Relaxed point defects in MgSiAl6P8 (Pm)

Each is one defect in a periodic cell, named by the atoms that it adds and removes. Nearby atoms may have rearranged, and its site needn't be the most stable one. Unless it was free, the lattice is the bulk crystal's, which may come from another functional.

One interstitial P atom (Al24Mg4P33Si4, charge -1), loosely relaxed in r2SCAN:
65
Lattice="-6.3454 7.8133 6.6685 6.3454 7.8133 -6.6685 -6.3354 7.8133 -6.6811" pbc="T T T"
P -0.848 15.631 -11.959
Al 0.014 13.663 -11.088
P -0.775 13.542 -8.863
Al -3.159 13.767 -8.922
Al -3.176 17.625 -8.898
P -4.059 11.849 -7.887
Si -0.041 11.732 -7.788
P 2.26 11.731 -7.821
P -3.818 15.691 -7.792
P -4.059 19.555 -7.796
Al -3.042 7.607 -5.735
P -4.211 9.54 -5.671
P -7.138 11.762 -5.693
Al 3.18 7.834 -5.569
P -0.819 11.726 -5.641
Al 3.135 11.721 -5.618
Al -3.232 11.768 -5.626
Al -3.108 15.736 -5.561
P -7.111 19.55 -5.644
Al -3.19 19.55 -5.569
P -0.77 7.804 -5.339
P -7.139 15.638 -5.287
P -0.777 15.657 -5.324
P -3.954 5.846 -4.457
Al -6.313 9.85 -4.463
P 2.365 9.801 -4.467
P -3.902 13.8 -4.529
P -3.946 17.643 -4.452
Al 0.025 5.823 -4.418
P 2.381 5.916 -4.445
Al -0.015 9.814 -4.416
Al -6.256 13.633 -4.442
Al -0.008 13.649 -4.405
Al -6.318 17.634 -4.406
P -4.187 10.663 -3.747
Al -9.457 13.572 -2.353
Al -3.17 13.666 -2.264
P -0.798 5.737 -2.208
Al -3.166 5.866 -2.222
P -7.161 9.907 -2.212
P -0.732 9.919 -2.154
P -7.079 13.489 -2.23
P -0.779 13.56 -2.17
Al -9.52 17.626 -2.185
Al -3.149 17.61 -2.228
P -7.136 17.746 -2.185
Al -3.079 9.818 -1.96
P -10.094 15.518 -1.315
P -3.818 15.648 -1.153
Si -0.011 3.944 -1.146
P -3.814 7.806 -1.075
Si -6.353 11.69 -1.135
Si -0.02 11.752 -1.115
Mg -6.332 15.619 -1.061
Mg -6.334 7.842 -1.033
Mg 0.016 7.806 -0.976
P -4.057 11.807 -0.991
P -7.125 11.721 1.016
Al -3.129 7.818 1.171
Al -3.192 11.781 1.187
P -3.98 5.822 2.151
P -3.934 9.801 2.236
Al -6.304 9.817 2.266
P -7.103 9.926 4.49
Mg -6.251 7.859 5.734

One interstitial P atom (Al24Mg4P33Si4, charge -3), loosely relaxed in r2SCAN:
65
Lattice="-6.3454 7.8133 6.6685 6.3454 7.8133 -6.6685 -6.3354 7.8133 -6.6811" pbc="T T T"
P -0.765 15.772 -12.055
Al 0.14 13.997 -10.908
Al -3.213 13.693 -8.924
Al -3.238 17.582 -8.906
P -0.823 13.678 -8.786
Si -0.075 11.784 -7.923
P -4.081 11.709 -7.818
P 2.241 11.714 -7.847
P -3.914 15.627 -7.786
P -4.186 19.469 -7.782
P -0.788 11.702 -5.794
P -7.144 11.712 -5.701
P -0.754 7.721 -5.605
Al -3.095 7.849 -5.583
Al 3.24 7.776 -5.569
Al -3.203 11.669 -5.585
Al 3.118 11.721 -5.611
Al -3.276 19.542 -5.58
Al -3.213 15.63 -5.539
P -6.949 20.069 -5.433
P -7.11 15.463 -5.152
P -0.876 15.595 -5.226
Al 0.085 9.722 -4.787
Al -6.512 17.793 -4.666
Al 0.038 5.833 -4.471
P 2.409 5.81 -4.497
P 2.434 9.753 -4.535
P -3.959 13.611 -4.469
P -4.074 17.601 -4.5
P -3.863 5.928 -4.431
P -3.928 9.764 -4.41
Al -6.303 9.868 -4.426
Al -6.326 13.487 -4.375
Al -0.034 13.548 -4.404
P -0.672 9.874 -2.682
Al -9.537 17.569 -2.264
Al -3.229 17.576 -2.28
P -7.161 17.785 -2.346
Al -3.13 5.848 -2.209
P -0.751 5.755 -2.211
P -7.168 9.882 -2.203
P -7.202 13.405 -2.209
P -0.835 13.384 -2.185
Al -9.595 13.585 -2.225
Al -3.194 13.585 -2.224
Al -2.97 9.725 -2.129
Mg -6.346 15.606 -1.313
Si -0.044 3.92 -1.155
P -10.195 15.602 -1.153
P -3.82 15.596 -1.162
P -3.843 7.757 -1.106
Si -6.396 11.669 -1.096
P -4.107 11.673 -1.102
Mg -0.039 15.538 -1.079
Mg -0.141 7.956 -0.993
Si -0.221 11.511 -1.041
Mg -6.333 7.87 -0.897
P -1.49 9.956 -0.02
P -7.174 11.681 1.048
Al -3.075 7.814 1.135
Al -2.948 11.638 1.067
P -4.001 5.828 2.202
P -4.003 9.773 2.211
Al -6.358 9.785 2.286
P -7.177 9.913 4.483

One interstitial P atom (Al24Mg4P33Si4, charge +2, atomic moments summing to 0.5 μB), relaxed in r2SCAN:
65
Lattice="-6.3454 7.8133 6.6685 6.3454 7.8133 -6.6685 -6.3354 7.8133 -6.6811" pbc="T T T"
P -0.622 15.622 -12.065
Al 0.129 13.555 -11.109
P -0.754 13.538 -8.914
Al -3.127 13.667 -8.897
Al -3.135 17.574 -8.895
P -4.054 11.729 -7.802
Si -0.024 11.727 -7.833
P 2.265 11.75 -7.775
P -3.76 15.616 -7.79
P -4.068 19.492 -7.791
Mg -0.009 15.624 -7.658
P -5.612 8.815 -6.917
P -7.111 11.717 -5.661
P -0.766 11.706 -5.695
P -7.11 19.52 -5.679
Al 3.236 7.834 -5.583
Al -3.178 11.716 -5.575
Al 3.16 11.728 -5.559
Al -3.13 15.615 -5.54
Al -3.005 7.823 -5.413
P -0.69 7.813 -5.365
P -7.143 15.625 -5.349
P -0.812 15.618 -5.256
P 2.471 5.878 -4.466
P 2.448 9.769 -4.465
Al 0.037 13.601 -4.48
P -3.991 13.651 -4.497
P -3.971 17.59 -4.508
P -3.869 5.834 -4.447
Al 0.082 5.833 -4.418
P -3.87 9.791 -4.389
Al 0.063 9.804 -4.426
Al -6.232 9.863 -4.386
Al -6.36 13.652 -4.424
Al -6.336 17.601 -4.45
P -0.825 13.32 -2.314
Al -3.205 13.512 -2.304
Al -3.252 17.695 -2.293
P -0.752 5.751 -2.205
Al -3.134 5.864 -2.193
Al -3.127 9.758 -2.153
P -0.747 9.844 -2.2
P -7.112 9.913 -2.2
Al -9.584 13.594 -2.231
P -7.175 13.554 -2.197
Al -9.476 17.631 -2.227
P -7.099 17.711 -2.216
Mg -1.129 15.57 -1.503
P -3.689 15.609 -1.205
Si -0.005 3.968 -1.113
P -3.844 7.803 -1.097
Si -0.016 11.633 -1.125
Si -6.392 11.734 -1.145
P -4.098 11.693 -1.096
Mg -6.26 15.623 -1.067
Mg 0.075 7.798 -1.004
P -10.147 15.643 -0.998
P -7.094 11.739 0.999
Al -3.125 7.813 1.123
Al -9.501 11.71 1.087
Al -3.187 11.722 1.108
P -3.954 5.858 2.215
Al -6.283 9.816 2.173
P -3.931 9.772 2.229
P -7.216 10.133 4.319

One interstitial P atom (Al24Mg4P33Si4, charge -2, atomic moments summing to 0.4 μB), loosely relaxed in r2SCAN:
65
Lattice="-6.3454 7.8133 6.6685 6.3454 7.8133 -6.6685 -6.3354 7.8133 -6.6811" pbc="T T T"
P -0.779 15.719 -12.033
Al 0.097 13.929 -10.876
Al -3.209 13.687 -8.911
Al -3.226 17.582 -8.911
P -0.823 13.654 -8.745
Si -0.063 11.76 -7.896
P -4.08 11.712 -7.818
P 2.246 11.726 -7.838
P -3.887 15.631 -7.788
P -4.167 19.48 -7.79
P -0.786 11.681 -5.767
P -7.148 11.694 -5.707
P -0.785 7.695 -5.588
Al -3.124 7.832 -5.587
Al 3.227 7.785 -5.565
Al -3.203 11.678 -5.59
Al 3.116 11.714 -5.606
Al -3.272 19.542 -5.579
Al -3.189 15.627 -5.545
P -7.007 19.996 -5.441
P -7.104 15.465 -5.206
P -0.855 15.595 -5.24
Al 0.059 9.677 -4.756
Al -6.445 17.726 -4.615
Al 0.016 5.815 -4.464
P 2.384 5.835 -4.478
P 2.412 9.752 -4.523
P -3.96 13.62 -4.477
P -4.039 17.597 -4.493
P -3.902 5.91 -4.429
Al -6.32 9.845 -4.436
P -3.948 9.764 -4.439
Al -6.329 13.484 -4.392
Al -0.026 13.552 -4.417
P -0.703 9.857 -2.635
Al -9.532 17.577 -2.26
Al -3.214 17.588 -2.267
P -7.156 17.769 -2.323
P -0.762 5.741 -2.211
Al -3.137 5.866 -2.208
Al -3.033 9.773 -2.185
P -7.164 9.89 -2.21
P -7.201 13.428 -2.223
P -0.833 13.411 -2.197
Al -9.591 13.605 -2.234
Al -3.195 13.609 -2.235
Mg -6.338 15.602 -1.275
Si -0.042 3.909 -1.158
P -10.204 15.61 -1.16
P -3.817 15.608 -1.158
P -3.809 7.806 -1.105
Si -0.168 11.554 -1.103
Si -6.405 11.686 -1.114
P -4.114 11.698 -1.116
Mg -0.042 15.548 -1.063
Mg -0.088 7.911 -1.002
Mg -6.311 7.881 -0.908
P -1.395 10.068 -0.035
P -7.173 11.676 1.033
Al -3.082 7.81 1.144
Al -3.046 11.705 1.074
P -3.997 5.829 2.195
P -3.977 9.782 2.2
Al -6.345 9.783 2.273
P -7.166 9.907 4.475

One interstitial Mg atom (Al24Mg5P32Si4, charge +2), loosely relaxed in r2SCAN:
65
Lattice="-6.3454 7.8133 6.6685 6.3454 7.8133 -6.6685 -6.3354 7.8133 -6.6811" pbc="T T T"
P -0.724 15.623 -11.996
Al -0.013 13.479 -11.241
P -0.713 13.558 -8.951
Al -3.126 13.665 -8.925
Al -3.123 17.579 -8.926
P -4.038 11.725 -7.827
Si 0.01 11.732 -7.846
P 2.296 11.717 -7.82
P -3.721 15.623 -7.794
P -4.034 19.52 -7.826
Mg -0.184 15.615 -7.438
P -0.764 11.728 -5.699
P -7.137 11.819 -5.747
P -7.136 19.436 -5.746
Al -3.062 7.811 -5.65
Al -3.179 11.747 -5.61
Al 3.133 11.728 -5.597
Al -3.179 19.503 -5.608
Al 3.242 7.81 -5.549
Al -3.146 15.624 -5.518
P -0.757 7.813 -5.395
P -7.148 15.628 -5.39
P -0.847 15.625 -5.121
Al -6.367 9.96 -4.583
Al 0.055 5.831 -4.489
P 2.432 5.847 -4.478
P -3.943 5.87 -4.488
P -3.944 9.754 -4.484
Al 0.057 9.793 -4.487
P 2.434 9.775 -4.478
P -3.953 13.65 -4.464
P -3.953 17.598 -4.463
Al 0.039 13.599 -4.4
Al -6.318 13.669 -4.443
Al -6.318 17.586 -4.444
Mg -5.292 7.836 -3.26
P -0.736 5.742 -2.266
P -7.052 9.87 -2.286
P -0.733 9.877 -2.262
Al -9.488 13.65 -2.258
Al -9.487 17.595 -2.256
Al -3.099 5.809 -2.227
Al -3.094 9.813 -2.221
P -7.111 13.498 -2.233
P -0.76 13.488 -2.195
Al -3.136 13.654 -2.239
Al -3.138 17.591 -2.238
P -7.112 17.748 -2.234
Si 0 3.946 -1.187
P -3.865 7.811 -1.16
Si -6.335 11.699 -1.179
Si 0.004 11.675 -1.185
P -10.146 15.622 -1.184
Mg 0.094 7.808 -1.053
P -4.05 11.719 -1.149
Mg -6.278 15.624 -1.09
P -3.752 15.622 -1.134
P -7.109 11.708 0.968
Al -3.148 7.813 1.135
Al -3.211 11.708 1.073
P -3.949 5.846 2.191
P -3.949 9.776 2.193
Al -6.306 9.837 2.267
P -7.106 9.944 4.472
Mg -6.316 7.809 5.591

One interstitial Mg atom (Al24Mg5P32Si4, charge +1, atomic moments summing to 0.3 μB), relaxed in r2SCAN:
65
Lattice="-6.3454 7.8133 6.6685 6.3454 7.8133 -6.6685 -6.3354 7.8133 -6.6811" pbc="T T T"
P -0.726 15.625 -12.029
Al -0.022 13.492 -11.243
P -0.702 13.583 -8.943
Al -3.112 13.671 -8.922
Al -3.111 17.576 -8.922
Si 0.002 11.733 -7.856
P -4.027 11.732 -7.827
P 2.296 11.716 -7.818
P -3.723 15.624 -7.791
P -4.026 19.517 -7.826
Mg -0.178 15.62 -7.421
P -0.765 11.728 -5.702
P -7.135 11.818 -5.744
P -7.133 19.434 -5.743
Al -3.073 7.811 -5.629
Al 3.249 7.811 -5.558
Al -3.177 11.748 -5.601
Al 3.138 11.728 -5.595
Al -3.177 19.502 -5.6
Al -3.145 15.625 -5.514
P -0.759 7.811 -5.398
P -7.144 15.626 -5.404
P -0.849 15.624 -5.102
Al -6.371 9.946 -4.579
Al 0.052 5.824 -4.492
P 2.432 5.849 -4.477
P -3.952 5.869 -4.48
P -3.952 9.755 -4.48
Al 0.052 9.798 -4.491
P 2.433 9.773 -4.476
P -3.953 13.657 -4.464
P -3.953 17.592 -4.464
Al 0.037 13.589 -4.401
Al -6.318 13.672 -4.446
Al -6.318 17.579 -4.445
Mg -5.301 7.822 -3.245
P -0.741 5.744 -2.27
P -7.045 9.849 -2.276
P -0.74 9.877 -2.269
Al -9.484 13.653 -2.252
Al -9.485 17.594 -2.251
Al -3.101 5.812 -2.226
Al -3.099 9.81 -2.225
P -7.109 13.513 -2.239
P -0.762 13.488 -2.2
Al -3.136 13.654 -2.24
Al -3.137 17.593 -2.24
P -7.109 17.733 -2.239
Si 0.005 3.949 -1.19
P -3.865 7.81 -1.151
Si -6.342 11.699 -1.187
Si 0.006 11.673 -1.19
P -10.147 15.623 -1.172
Mg 0.09 7.81 -1.066
P -4.049 11.719 -1.15
Mg -6.28 15.623 -1.094
P -3.759 15.624 -1.137
P -7.11 11.706 0.967
Al -3.14 7.812 1.132
Al -3.206 11.708 1.073
P -3.949 5.846 2.194
P -3.948 9.777 2.195
Al -6.308 9.846 2.267
P -7.107 9.946 4.468
Mg -6.32 7.811 5.575

One interstitial Al atom (Al25Mg4P32Si4, charge +3), loosely relaxed in r2SCAN:
65
Lattice="-6.3454 7.8133 6.6685 6.3454 7.8133 -6.6685 -6.3354 7.8133 -6.6811" pbc="T T T"
P -0.687 15.623 -11.863
Al 0.061 13.447 -11.303
P -0.72 13.535 -9.028
Al -3.176 13.639 -8.975
Al -3.172 17.612 -8.974
P -4.04 11.721 -7.846
Si 0.032 11.735 -7.842
P 2.307 11.735 -7.839
P -3.669 15.625 -7.782
P -4.04 19.531 -7.844
Mg -1.05 15.624 -7.489
P -7.136 11.811 -5.776
P -7.139 19.429 -5.778
Al -3.064 7.816 -5.669
P -0.773 11.739 -5.715
Al -3.189 11.748 -5.627
Al 3.138 11.738 -5.619
Al -3.194 19.51 -5.623
Al 3.244 7.814 -5.524
P -0.756 7.81 -5.43
P -7.214 15.621 -5.431
Al -3.189 15.628 -5.415
P -0.863 15.626 -5.104
Al -6.272 9.982 -4.625
Al 0.043 5.833 -4.519
P 2.418 5.842 -4.515
P -3.933 5.895 -4.505
P -3.921 9.743 -4.518
Al 0.042 9.789 -4.519
P 2.418 9.784 -4.513
P -3.989 13.636 -4.459
Al -6.357 13.667 -4.47
Al -6.357 17.575 -4.468
P -3.989 17.619 -4.458
Al 0.036 13.595 -4.414
Al -5.667 7.784 -2.958
P -7.062 9.89 -2.357
Al -3.078 5.814 -2.281
P -0.718 5.753 -2.286
Al -3.083 9.809 -2.29
P -0.72 9.866 -2.288
Al -9.491 13.664 -2.276
Al -9.491 17.587 -2.275
P -7.115 13.48 -2.246
P -0.763 13.493 -2.203
Al -3.138 13.648 -2.244
Al -3.137 17.6 -2.243
P -7.114 17.763 -2.245
P -3.917 7.812 -1.317
Si 0 3.949 -1.215
Si -6.315 11.695 -1.174
P -4.04 11.699 -1.172
Si -0.001 11.668 -1.216
P -10.159 15.625 -1.197
Mg 0.096 7.811 -1.059
Mg -6.252 15.621 -1.109
P -3.707 15.625 -1.122
P -7.121 11.699 0.954
Al -3.211 11.698 1.048
Al -3.242 7.813 1.067
P -3.959 5.848 2.168
P -3.96 9.776 2.17
Al -6.311 9.843 2.256
P -7.107 9.936 4.468
Mg -6.321 7.807 5.611

One interstitial Al atom (Al25Mg4P32Si4, charge +2, atomic moments summing to 0.4 μB), loosely relaxed in r2SCAN:
65
Lattice="-6.3454 7.8133 6.6685 6.3454 7.8133 -6.6685 -6.3354 7.8133 -6.6811" pbc="T T T"
P -0.764 15.624 -12.035
Al 0.028 13.541 -11.296
Al -3.155 13.64 -8.975
P -0.712 13.56 -9.008
Al -3.155 17.607 -8.974
Si 0.027 11.745 -7.855
P -4.045 11.725 -7.842
P 2.306 11.732 -7.837
P -3.656 15.623 -7.784
P -4.045 19.523 -7.842
Mg -0.955 15.624 -7.48
P -7.132 11.788 -5.757
P -7.132 19.459 -5.757
P -0.769 11.736 -5.723
Al -3.094 7.81 -5.635
Al 3.222 7.811 -5.607
Al -3.187 11.733 -5.619
Al 3.141 11.726 -5.615
Al -3.186 19.514 -5.619
P -0.774 7.81 -5.423
P -7.173 15.623 -5.413
Al -3.183 15.624 -5.428
P -0.868 15.624 -5.078
Al -6.316 9.893 -4.627
Al 0.04 5.831 -4.516
P -3.947 5.878 -4.494
P 2.415 5.855 -4.518
P -3.947 9.741 -4.494
Al 0.041 9.789 -4.516
P 2.416 9.767 -4.517
P -3.982 13.632 -4.471
Al -6.346 13.654 -4.466
Al -6.346 17.593 -4.467
P -3.982 17.616 -4.47
Al 0.04 13.588 -4.421
Al -5.502 7.81 -2.953
Al -3.09 5.832 -2.259
P -0.724 5.754 -2.28
Al -3.09 9.79 -2.259
P -7.058 9.874 -2.339
P -0.724 9.869 -2.281
P -7.124 13.476 -2.252
Al -3.148 13.649 -2.255
Al -9.5 13.655 -2.268
Al -9.499 17.594 -2.269
Al -3.148 17.598 -2.254
P -7.123 17.774 -2.253
P -0.771 13.483 -2.219
Si -0.01 3.948 -1.202
P -3.885 7.811 -1.201
Si -6.319 11.691 -1.189
P -4.039 11.703 -1.167
Si -0.009 11.673 -1.202
P -10.153 15.625 -1.189
P -3.792 15.624 -1.179
Mg 0.107 7.812 -1.059
Mg -6.314 15.625 -1.122
P -7.113 11.698 0.943
Al -3.189 7.81 1.113
Al -3.204 11.708 1.054
P -3.952 5.838 2.178
Al -6.306 9.846 2.247
P -3.953 9.782 2.178
P -7.116 9.95 4.45
Mg -6.326 7.81 5.559

One interstitial Si atom (Al24Mg4P32Si5, charge +4), relaxed in r2SCAN:
65
Lattice="-6.3454 7.8133 6.6685 6.3454 7.8133 -6.6685 -6.3354 7.8133 -6.6811" pbc="T T T"
P -0.82 15.659 -12.024
Al 0.018 13.68 -11.149
Al -3.072 13.718 -8.99
Al -3.188 17.7 -8.95
P -0.723 13.516 -8.914
Si -0.059 11.684 -7.847
P 2.224 11.715 -7.798
P -4.099 11.822 -7.82
P -3.67 15.691 -7.827
P -4.107 19.576 -7.809
Mg -0.364 15.671 -7.696
Mg -5.284 14.173 -6.856
P -7.168 11.748 -5.668
P -0.809 11.711 -5.689
P -7.159 19.574 -5.68
Al 3.201 7.85 -5.563
Al -3.178 7.857 -5.609
Al -3.208 11.739 -5.594
Al 3.09 11.732 -5.585
Al -3.214 19.567 -5.602
P -7.166 15.65 -5.517
Al -3.04 15.729 -5.535
P -0.854 7.849 -5.376
P -0.744 15.655 -5.249
P -3.971 5.892 -4.528
Al 0.021 5.922 -4.475
P 2.372 5.902 -4.478
Al -6.348 9.814 -4.45
P -3.995 9.813 -4.518
Al 0.002 9.778 -4.467
P 2.356 9.796 -4.476
P -4.01 13.722 -4.535
P -3.966 17.632 -4.492
Al -6.316 17.698 -4.492
Al 0.013 13.603 -4.45
Al -6.411 13.593 -4.331
Al -3.314 5.775 -2.306
Al -3.295 9.959 -2.313
P -0.842 13.422 -2.266
Al -3.207 17.637 -2.257
P -7.169 17.71 -2.279
P -0.857 5.839 -2.178
P -0.869 9.871 -2.18
P -7.145 10.01 -2.233
P -7.219 13.634 -2.17
Al -9.608 13.738 -2.209
Al -3.205 13.71 -2.247
Al -9.544 17.618 -2.245
P -3.566 7.864 -1.163
P -10.292 15.702 -1.154
P -3.788 15.672 -1.155
Si -0.065 3.919 -1.108
Si -1.274 7.893 -1.089
Si -0.04 11.708 -1.095
Si -6.424 11.811 -1.142
P -4.143 11.818 -1.14
Mg -0.132 15.637 -1.088
Mg -6.289 15.695 -1.036
P -7.15 11.786 1.011
Al -3.228 11.788 1.065
Al -3.274 7.839 1.222
P -3.976 5.852 2.213
Al -6.313 9.887 2.214
P -3.958 9.853 2.196
P -7.179 10.043 4.403

One interstitial Si atom (Al24Mg4P32Si5, charge +3, atomic moments summing to 0.4 μB), relaxed in r2SCAN:
65
Lattice="-6.3454 7.8133 6.6685 6.3454 7.8133 -6.6685 -6.3354 7.8133 -6.6811" pbc="T T T"
P -0.831 15.657 -11.996
Al 0.01 13.678 -11.118
Al -3.087 13.727 -8.97
P -0.732 13.535 -8.886
Al -3.203 17.692 -8.935
Si -0.053 11.693 -7.844
P 2.234 11.707 -7.808
P -4.116 11.799 -7.827
P -3.756 15.693 -7.843
P -4.116 19.595 -7.808
Mg -0.071 15.679 -7.74
Mg -5.383 14.162 -6.94
P -7.165 11.725 -5.697
P -0.811 11.711 -5.685
P -7.159 19.593 -5.68
Al -3.16 7.85 -5.565
Al 3.185 7.849 -5.559
Al -3.218 11.737 -5.605
Al 3.096 11.733 -5.594
Al -3.054 15.718 -5.588
Al -3.218 19.573 -5.596
P -7.175 15.667 -5.527
P -0.747 15.649 -5.353
P -0.842 7.84 -5.309
P -4.014 13.727 -4.553
P -3.973 5.886 -4.495
P 2.372 5.897 -4.467
P -4.008 9.816 -4.512
P 2.357 9.807 -4.47
Al -0.002 13.635 -4.462
P -3.957 17.621 -4.499
Al -6.312 17.692 -4.509
Al 0.017 5.89 -4.409
Al -6.367 9.826 -4.437
Al 0 9.8 -4.434
Al -6.414 13.601 -4.374
Al -3.248 5.772 -2.28
Al -3.284 9.986 -2.311
P -0.846 13.537 -2.264
Al -3.221 13.739 -2.253
Al -3.211 17.597 -2.25
P -7.165 17.726 -2.288
P -7.154 9.99 -2.211
P -0.881 10.008 -2.184
P -7.21 13.615 -2.194
Al -9.592 13.734 -2.219
Al -9.538 17.626 -2.249
P -0.817 5.733 -2.134
Si -0.092 3.807 -1.167
P -3.593 7.879 -1.17
Si -1.246 7.976 -1.144
Si -6.428 11.802 -1.138
P -4.144 11.831 -1.137
Si -0.061 11.807 -1.109
P -10.222 15.698 -1.128
P -3.863 15.666 -1.131
Mg -0.049 15.613 -1.023
Mg -6.364 15.69 -1.009
P -7.152 11.785 1.023
Al -3.231 11.787 1.071
Al -3.258 7.845 1.204
P -3.981 5.858 2.204
Al -6.339 9.846 2.211
P -3.972 9.846 2.193
P -7.178 9.864 4.412

P in place of one Mg atom (Al24Mg3P33Si4, charge +3), relaxed in r2SCAN:
64
Lattice="-6.3454 7.8133 6.6685 6.3454 7.8133 -6.6685 -6.3354 7.8133 -6.6811" pbc="T T T"
P -0.824 15.626 -12.08
Al 0.052 13.703 -11.161
Al -3.213 13.689 -8.891
Al -3.213 17.563 -8.891
P -0.719 13.703 -8.794
P -4.089 11.729 -7.821
P 2.291 11.703 -7.79
P -3.874 15.626 -7.819
P -4.088 19.524 -7.822
Si 0.029 11.772 -7.747
P -7.112 11.68 -5.688
P -0.795 11.695 -5.658
P -7.113 19.571 -5.688
Al -3.078 7.813 -5.561
Al 3.165 7.813 -5.581
Al -3.219 11.721 -5.6
Al 3.164 11.707 -5.57
Al -3.172 15.626 -5.623
P -0.719 15.627 -5.616
Al -3.219 19.53 -5.6
P -0.759 7.812 -5.368
P -7.196 15.626 -5.316
P 2.411 5.85 -4.45
P -3.946 5.863 -4.491
Al -6.294 9.735 -4.491
P -3.946 9.763 -4.49
Al -6.302 13.612 -4.494
Al 0.039 13.581 -4.48
P -3.923 13.679 -4.493
Al -6.302 17.64 -4.494
P -3.922 17.572 -4.493
Al 0.028 5.848 -4.41
Al 0.027 9.776 -4.41
P 2.411 9.776 -4.45
Al -3.22 5.784 -2.267
Al -3.219 9.841 -2.267
P -7.147 13.329 -2.295
P -0.802 13.58 -2.264
P -7.147 17.924 -2.295
P -0.841 5.72 -2.192
P -0.841 9.906 -2.192
Al -9.512 13.622 -2.248
Al -3.193 13.701 -2.239
Al -9.512 17.63 -2.248
Al -3.193 17.55 -2.239
P -7.064 9.734 -2.122
Si -0.061 3.873 -1.18
Si -0.061 11.752 -1.179
P -10.043 15.626 -1.159
P -6.313 7.811 -1.06
P -4.055 7.813 -1.113
Si -6.316 11.668 -1.079
P -4.054 11.736 -1.122
Mg -6.467 15.626 -1.136
P -3.924 15.625 -1.145
Mg -0.033 7.813 -1.007
P -7.142 11.744 1.011
Al -3.182 11.731 1.099
Al -3.191 7.812 1.203
P -3.961 5.829 2.199
P -3.961 9.796 2.199
Al -6.306 9.859 2.19
P -7.148 9.858 4.405
Mg -6.235 7.813 5.604

P in place of one Mg atom (Al24Mg3P33Si4, charge +1), relaxed in r2SCAN:
64
Lattice="-6.3454 7.8133 6.6685 6.3454 7.8133 -6.6685 -6.3354 7.8133 -6.6811" pbc="T T T"
P -0.803 15.627 -11.943
Al 0.033 13.634 -11.08
Al -3.122 13.628 -8.905
Al -3.121 17.627 -8.907
P -0.714 13.421 -8.81
P -3.75 15.627 -7.867
Si -0.018 11.579 -7.816
P -4.085 11.711 -7.825
P 2.264 11.658 -7.8
P -0.06 15.618 -7.804
P -4.083 19.541 -7.823
P -7.118 11.69 -5.682
P -0.791 11.666 -5.683
P -7.119 19.562 -5.683
Al -3.126 7.812 -5.561
Al -3.213 11.717 -5.599
Al 3.15 11.692 -5.581
Al -3.118 15.625 -5.633
P -0.701 15.62 -5.582
Al -3.212 19.535 -5.598
Al 3.205 7.812 -5.515
P -7.178 15.627 -5.448
P -0.798 7.815 -5.337
P -3.956 5.851 -4.475
P -3.954 9.774 -4.476
Al 0.052 13.594 -4.523
Al -6.329 13.663 -4.493
P -3.934 13.687 -4.503
Al -6.327 17.59 -4.493
P -3.932 17.564 -4.503
Al -0.005 5.842 -4.395
P 2.382 5.847 -4.439
Al -6.311 9.807 -4.411
Al -0.005 9.785 -4.391
P 2.382 9.778 -4.441
P -0.781 13.547 -2.291
P -7.14 13.618 -2.266
Al -3.158 13.686 -2.257
P -7.14 17.639 -2.266
Al -3.156 17.567 -2.257
P -0.861 5.725 -2.185
Al -3.269 5.802 -2.229
Al -3.275 9.819 -2.227
P -0.866 9.901 -2.182
Al -9.526 13.685 -2.231
Al -9.526 17.568 -2.232
P -7.063 10.024 -2.148
Si -0.06 3.889 -1.176
Si -0.058 11.736 -1.175
Si -6.365 11.861 -1.151
P -4.081 7.807 -1.116
Mg 0.072 7.813 -1.091
P -4.081 11.781 -1.131
P -10.208 15.627 -1.12
P -3.778 15.627 -1.112
Mg -6.288 15.628 -1.022
Mg -0.041 15.627 -1.007
P -7.137 11.771 0.983
Al -3.182 7.811 1.131
Al -3.197 11.746 1.088
Al -6.293 9.84 2.138
P -3.939 5.835 2.191
P -3.939 9.789 2.19
P -7.124 9.892 4.372

P in place of one Mg atom (Al24Mg3P33Si4, charge +2, atomic moments summing to 0.5 μB), loosely relaxed in r2SCAN:
64
Lattice="-6.3454 7.8133 6.6685 6.3454 7.8133 -6.6685 -6.3354 7.8133 -6.6811" pbc="T T T"
P -0.814 15.626 -12.008
Al 0.042 13.667 -11.119
Al -3.171 13.658 -8.9
Al -3.171 17.594 -8.9
P -0.726 13.54 -8.81
P -4.085 11.718 -7.821
Si 0.003 11.669 -7.784
P 2.276 11.683 -7.795
P -3.812 15.626 -7.842
P -0.002 15.626 -7.77
P -4.085 19.533 -7.821
P -7.114 11.686 -5.687
P -0.792 11.683 -5.67
P -7.115 19.565 -5.686
Al -3.105 7.813 -5.564
Al -3.215 11.72 -5.597
Al 3.157 11.701 -5.576
Al -3.141 15.626 -5.628
P -0.705 15.626 -5.602
Al -3.215 19.533 -5.597
Al 3.187 7.813 -5.549
P -0.782 7.812 -5.354
P -7.183 15.626 -5.387
P -3.95 5.857 -4.481
Al -6.303 9.772 -4.451
P -3.95 9.768 -4.482
Al -6.315 13.639 -4.494
Al 0.045 13.591 -4.499
P -3.928 13.684 -4.498
Al -6.314 17.613 -4.494
P -3.927 17.568 -4.497
Al 0.012 5.845 -4.404
P 2.396 5.847 -4.448
Al 0.012 9.78 -4.404
P 2.395 9.778 -4.448
P -7.141 13.486 -2.278
P -0.794 13.563 -2.277
P -7.141 17.767 -2.278
P -0.851 5.721 -2.19
Al -3.243 5.796 -2.245
Al -3.242 9.829 -2.246
P -0.851 9.905 -2.19
Al -9.519 13.656 -2.238
Al -3.177 13.692 -2.247
Al -9.519 17.595 -2.238
Al -3.177 17.56 -2.247
P -7.071 9.899 -2.141
Si -0.059 3.88 -1.179
Si -0.058 11.745 -1.178
P -4.056 7.813 -1.105
Mg 0.02 7.813 -1.052
Si -6.343 11.77 -1.115
P -4.069 11.755 -1.127
P -10.14 15.626 -1.139
Mg -6.374 15.626 -1.083
P -3.849 15.626 -1.128
P -7.138 11.755 0.998
Al -3.189 11.737 1.092
Al -3.182 7.813 1.172
P -3.95 5.832 2.196
Al -6.3 9.848 2.169
P -3.95 9.793 2.197
P -7.14 9.875 4.391
Mg -6.318 7.812 5.635
